Relaxed structures: I4/mmm In(101) on Pm-3m ScF3(110)

12 cells of In(101) on 5 of ScF3(110), with [010] along [1-1-2]; the film is strained by +1.0% and −0.5% in the plane and −0.2% along its normal. The learned potential PET-MAD placed the film on the substrate, for up to three pairs of terminations. DFT then relaxed up to 6 Å on each side of the interface, with the rest of the substrate held and the rest of the film rigid, and the same atoms of each slab alone.

The interface (F105In60Sc35), relaxed in r2SCAN+rVV10:
200
Lattice="-8.0631 5.7015 0 -4.0316 -11.403 0 0 0 48" pbc="T T F"
F -4.032 -10.686 7.1
F -8.063 -4.984 7.1
F -4.032 -4.984 7.1
F -8.063 0.717 7.1
F -4.032 0.717 7.1
Sc -4.026 -11.39 8.788
F -10.074 -5.936 8.818
F -6.043 -5.936 8.818
Sc -8.058 -5.689 8.788
Sc -4.026 -5.689 8.788
F -10.074 -0.234 8.818
F -6.043 -0.234 8.818
F -2.011 -0.234 8.818
Sc -8.058 0.013 8.788
Sc -4.026 0.013 8.788
F -8.064 -7.319 10.019
F -4.032 -7.319 10.019
F -8.064 -1.617 10.019
F -4.032 -1.617 10.019
F -8.064 4.084 10.019
F -4.03 -10.021 10.193
F -8.062 -4.319 10.193
F -4.03 -4.319 10.193
F -8.062 1.382 10.193
F -4.03 1.382 10.193
F -6.045 -8.553 11.605
Sc -8.06 -8.549 11.579
Sc -4.029 -8.549 11.579
F -10.076 -2.851 11.605
F -6.045 -2.851 11.605
F -2.013 -2.851 11.605
Sc -8.06 -2.848 11.579
Sc -4.029 -2.848 11.579
Sc -8.06 2.854 11.579
F -6.045 2.85 11.605
F -4.032 -9.978 12.996
F -8.063 -7.127 12.996
F -4.032 -7.127 12.996
F -8.063 -4.276 12.996
F -4.032 -4.276 12.996
F -8.063 -1.425 12.996
F -4.032 -1.425 12.996
F -8.063 1.425 12.996
F -4.032 1.425 12.996
F -8.063 4.276 12.996
F -10.079 -5.702 14.421
Sc -8.063 -5.702 14.421
F -6.047 -5.702 14.421
Sc -4.032 -5.702 14.421
F -2.016 -5.702 14.421
Sc -8.063 0 14.421
F -6.047 0 14.421
Sc -4.032 0 14.421
F -2.016 0 14.421
Sc 0 0 14.421
F -4.032 -9.978 15.847
F -8.063 -7.127 15.847
F -4.032 -7.127 15.847
F -8.063 -4.276 15.847
F -4.032 -4.276 15.847
F -8.063 -1.425 15.847
F -4.032 -1.425 15.847
F -8.063 1.425 15.847
F -4.032 1.425 15.847
F -8.063 4.276 15.847
F -6.047 -8.552 17.272
Sc -4.032 -8.552 17.272
F -10.079 -2.851 17.272
Sc -8.063 -2.851 17.272
F -6.047 -2.851 17.272
Sc -4.032 -2.851 17.272
F -2.016 -2.851 17.272
Sc -8.063 2.851 17.272
F -6.047 2.851 17.272
Sc -4.032 2.851 17.272
F -4.032 -9.978 18.697
F -8.063 -7.127 18.697
F -4.032 -7.127 18.697
F -8.063 -4.276 18.697
F -4.032 -4.276 18.697
F -8.063 -1.425 18.697
F -4.032 -1.425 18.697
F -8.063 1.425 18.697
F -4.032 1.425 18.697
F -8.063 4.276 18.697
F -10.079 -5.702 20.123
Sc -8.063 -5.702 20.123
F -6.047 -5.702 20.123
Sc -4.032 -5.702 20.123
F -2.016 -5.702 20.123
Sc -8.063 0 20.123
F -6.047 0 20.123
Sc -4.032 0 20.123
F -2.016 0 20.123
Sc 0 0 20.123
F -4.032 -9.978 21.548
F -8.063 -7.127 21.548
F -4.032 -7.127 21.548
F -8.063 -4.276 21.548
F -4.032 -4.276 21.548
F -8.063 -1.425 21.548
F -4.032 -1.425 21.548
F -8.063 1.425 21.548
F -4.032 1.425 21.548
F -8.063 4.276 21.548
Sc -4.025 -2.86 22.936
F -10.076 -2.833 22.948
F -2.014 -2.741 22.935
Sc -4.03 2.843 22.947
F -6.046 -8.508 22.952
Sc -4.029 -8.548 22.954
Sc -8.061 -2.85 22.956
F -6.043 -2.896 22.957
F -6.048 2.779 22.957
Sc -8.064 2.854 22.951
F -3.876 -4.308 24.342
F -4.04 -9.984 24.376
F -8.24 1.456 24.402
F -8.15 -7.255 24.48
F -8.103 -4.192 24.466
F -4.119 -1.653 24.542
F -8.028 -1.559 24.503
F -3.934 1.504 24.454
F -7.951 4.088 24.543
F -4.008 -7.332 24.558
F -6.037 -5.75 25.452
F -2.018 -0.161 25.53
F -6.046 0.069 25.486
F -10.073 -5.696 25.74
Sc -8.047 -5.724 25.718
Sc -4.028 -5.688 25.724
Sc -8.059 0.018 25.73
Sc -4.034 -0.049 25.689
Sc -0.005 -0.005 25.73
F -10.077 -0.185 25.792
F -4.199 -5.043 27.45
F -4.182 -11.004 27.526
F -4.067 -0.113 27.53
F -7.9 0.381 27.533
F -7.877 -5.814 27.559
In -4.789 -7.77 30.225
In -7.475 -5.852 30.227
In -4.487 -4.424 30.183
In -10.16 -3.969 30.232
In -1.509 -2.963 30.22
In -7.162 -2.516 30.215
In -4.193 -1.046 30.238
In -9.877 -0.621 30.239
In -1.125 0.337 30.237
In -6.887 0.828 30.205
In -3.804 2.249 30.249
In -6.508 4.132 30.235
In -5.88 -9.179 32.949
In -2.856 -7.787 32.939
In -2.534 -4.444 32.946
In -7.904 -0.642 32.948
In -7.584 2.69 32.939
In -8.579 -7.299 32.956
In -5.534 -5.876 32.969
In -11.261 -5.398 32.954
In -8.229 -3.96 32.95
In -5.224 -2.557 32.956
In -2.212 -1.123 32.965
In -4.894 0.791 32.965
In -3.937 -9.5 35.546
In -6.625 -7.6 35.546
In -3.601 -6.175 35.546
In -9.312 -5.699 35.546
In -6.289 -4.274 35.546
In -3.265 -2.849 35.546
In -8.976 -2.373 35.546
In -5.953 -0.948 35.546
In -2.929 0.477 35.546
In -8.641 0.952 35.546
In -5.617 2.378 35.546
In -8.305 4.278 35.546
In -4.704 -7.743 38.167
In -7.392 -5.843 38.167
In -4.368 -4.418 38.167
In -10.079 -3.942 38.167
In -1.344 -2.992 38.167
In -7.056 -2.517 38.167
In -4.032 -1.092 38.167
In -9.743 -0.617 38.167
In -1.008 0.334 38.167
In -6.72 0.809 38.167
In -3.696 2.234 38.167
In -6.384 4.135 38.167
In -5.805 -9.296 40.867
In -8.493 -7.396 40.867
In -5.469 -5.971 40.867
In -11.181 -5.495 40.867
In -2.446 -4.545 40.867
In -8.157 -4.07 40.867
In -5.133 -2.645 40.867
In -10.845 -2.17 40.867
In -2.11 -1.219 40.867
In -7.821 -0.744 40.867
In -4.797 0.681 40.867
In -7.485 2.582 40.867

The strained slab of I4/mmm In(101) alone (In60), relaxed in r2SCAN+rVV10:
60
Lattice="-8.0631 5.7015 0 -4.0316 -11.403 0 0 0 24" pbc="T T F"
In -4.781 -7.651 6.702
In -7.465 -5.742 6.697
In -4.447 -4.319 6.701
In -10.153 -3.845 6.701
In -1.422 -2.897 6.703
In -7.133 -2.414 6.7
In -4.106 -0.994 6.696
In -9.825 -0.52 6.701
In -1.085 0.428 6.701
In -6.796 0.909 6.697
In -3.773 2.334 6.698
In -6.46 4.235 6.7
In -5.863 -9.117 9.405
In -2.839 -7.689 9.406
In -8.549 -7.212 9.403
In -5.528 -5.79 9.404
In -11.237 -5.312 9.405
In -2.506 -4.363 9.406
In -8.212 -3.885 9.404
In -5.192 -2.462 9.404
In -2.166 -1.04 9.405
In -7.879 -0.558 9.404
In -4.853 0.862 9.402
In -7.539 2.765 9.405
In -3.955 -9.291 11.99
In -6.643 -7.391 11.99
In -3.619 -5.966 11.99
In -9.331 -5.49 11.99
In -6.307 -4.065 11.99
In -3.283 -2.64 11.99
In -8.995 -2.165 11.99
In -5.971 -0.739 11.99
In -2.947 0.686 11.99
In -8.659 1.161 11.99
In -5.635 2.587 11.99
In -8.323 4.487 11.99
In -4.722 -7.535 14.611
In -7.41 -5.634 14.611
In -4.386 -4.209 14.611
In -10.098 -3.734 14.611
In -1.363 -2.783 14.611
In -7.074 -2.308 14.611
In -4.05 -0.883 14.611
In -9.762 -0.408 14.611
In -1.026 0.543 14.611
In -6.738 1.018 14.611
In -3.714 2.443 14.611
In -6.402 4.344 14.611
In -5.823 -9.088 17.311
In -2.8 -7.662 17.311
In -8.511 -7.187 17.311
In -5.487 -5.762 17.311
In -11.199 -5.287 17.311
In -2.464 -4.336 17.311
In -8.175 -3.861 17.311
In -5.152 -2.436 17.311
In -2.128 -1.01 17.311
In -7.839 -0.535 17.311
In -4.816 0.89 17.311
In -7.503 2.791 17.311
